Relaxed crystal structures

NbNTe (P4/nmm), relaxed in r2SCAN+rVV10:
{"group": "P4/nmm", "origin": 2, "cell": {"a": 3.554, "c": 8.971}, "sites": [["Nb", "2c", 0.25, 0.25, 0.1198], ["N", "2a", 0.75, 0.25, 0], ["Te", "2c", 0.25, 0.25, 0.6825]]}

ZrNTe (P4/nmm), relaxed in r2SCAN+rVV10:
{"group": "P4/nmm", "origin": 2, "cell": {"a": 3.656, "c": 9.853}, "sites": [["Zr", "2c", 0.25, 0.25, 0.1044], ["N", "2a", 0.75, 0.25, 0], ["Te", "2c", 0.25, 0.25, 0.6762]]}

MoNTe (P4/nmm), relaxed in r2SCAN+rVV10:
{"group": "P4/nmm", "origin": 2, "cell": {"a": 3.48, "c": 8.835}, "sites": [["Mo", "2c", 0.25, 0.25, 0.1174], ["N", "2a", 0.75, 0.25, 0], ["Te", "2c", 0.25, 0.25, 0.6869]]}

KNiTe (P4/nmm), relaxed in r2SCAN+rVV10:
{"group": "P4/nmm", "origin": 2, "cell": {"a": 4.346, "c": 7.984}, "sites": [["K", "2c", 0.25, 0.25, 0.6585], ["Ni", "2a", 0.75, 0.25, 0], ["Te", "2c", 0.25, 0.25, 0.1845]]}
